Relaxed structures: I41/amd Mo2N(101) on Fm-3m CdF2(111)

4 cells of Mo2N(101) on 6 of CdF2(111), with [1-3-1] along [10-1]; the film is strained by +1.3% and −3.0% in the plane and +0.9% along its normal. The learned potential PET-MAD placed the film on the substrate, for up to three pairs of terminations. DFT then relaxed up to 6 Å on each side of the interface, with the rest of the substrate held and the rest of the film rigid, and the same atoms of each slab alone.

The strained slab of I41/amd Mo2N(101) alone (64 Mo and 32 N atoms), relaxed in r2SCAN+rVV10:
96
Lattice="-7.6063 0 0 1.9016 -9.8809 0 0 0 28" pbc="T T F"
N -2.004 -9.424 7.036
N 1.324 -6.954 7.036
N -2.955 -4.484 7.036
N 0.373 -2.013 7.035
Mo -0.354 -8.173 7.256
Mo -4.632 -5.703 7.256
Mo -1.304 -3.232 7.256
Mo -5.583 -0.762 7.256
N -4.781 -9.115 7.956
N -1.453 -6.644 7.956
N -5.732 -4.174 7.956
N -2.404 -1.704 7.956
Mo -3.065 -7.932 8.075
Mo 0.263 -5.462 8.075
Mo -4.016 -2.992 8.075
Mo -0.688 -0.521 8.075
Mo -5.787 -7.637 8.929
Mo -2.459 -5.167 8.929
Mo -6.737 -2.697 8.929
Mo -3.41 -0.227 8.929
Mo -0.785 -7.59 9.83
Mo -5.064 -5.119 9.83
Mo -1.736 -2.649 9.83
Mo -6.015 -0.179 9.83
Mo -3.402 -7.487 10.724
Mo -0.074 -5.017 10.724
Mo -4.353 -2.547 10.724
Mo -1.025 -0.077 10.724
N -5.197 -8.546 10.809
N -1.869 -6.076 10.809
N -6.148 -3.605 10.809
N -2.82 -1.135 10.809
N -0.168 -8.432 11.705
N -4.447 -5.962 11.705
N -1.119 -3.492 11.705
N -5.397 -1.022 11.705
Mo -1.971 -9.479 11.765
Mo -6.25 -7.009 11.765
Mo -2.922 -4.538 11.765
Mo -7.201 -2.068 11.765
Mo -4.597 -9.351 12.673
Mo -1.269 -6.88 12.673
Mo -5.548 -4.41 12.673
Mo -2.22 -1.94 12.673
Mo 0.327 -9.154 13.618
Mo -3.951 -6.684 13.618
Mo -0.623 -4.214 13.618
Mo -4.902 -1.744 13.618
Mo -2.267 -9.066 14.485
Mo 1.061 -6.595 14.485
Mo -3.217 -4.125 14.485
Mo 0.11 -1.655 14.485
N -0.729 -7.656 14.606
N -5.007 -5.185 14.606
N -1.679 -2.715 14.606
N -5.958 -0.245 14.606
N -3.313 -7.567 15.469
N 0.015 -5.097 15.469
N -4.264 -2.627 15.469
N -0.936 -0.156 15.469
Mo -5.104 -8.63 15.589
Mo -1.776 -6.16 15.589
Mo -6.054 -3.69 15.589
Mo -2.727 -1.219 15.589
Mo -0.14 -8.455 16.486
Mo -4.418 -5.985 16.486
Mo -1.09 -3.514 16.486
Mo -5.369 -1.044 16.486
Mo -2.733 -8.408 17.281
Mo 0.595 -5.938 17.281
Mo -3.684 -3.467 17.281
Mo -0.356 -0.997 17.281
Mo -5.456 -8.129 18.229
Mo -2.128 -5.659 18.229
Mo -6.407 -3.188 18.229
Mo -3.079 -0.718 18.229
N 0.5 -9.384 18.285
N -3.779 -6.914 18.285
N -0.451 -4.443 18.285
N -4.729 -1.973 18.285
Mo -0.545 -7.845 19.282
Mo -4.824 -5.375 19.282
Mo -1.496 -2.905 19.282
Mo -5.775 -0.434 19.282
N -1.994 -9.384 19.78
N -6.272 -6.914 19.78
N -2.944 -4.444 19.78
N -7.223 -1.974 19.78
Mo -3.156 -7.763 19.965
Mo 0.172 -5.293 19.965
Mo -4.107 -2.823 19.965
Mo -0.779 -0.353 19.965
Mo -5.418 -8.191 20.972
Mo -2.09 -5.721 20.972
Mo -6.369 -3.251 20.972
Mo -3.041 -0.781 20.972
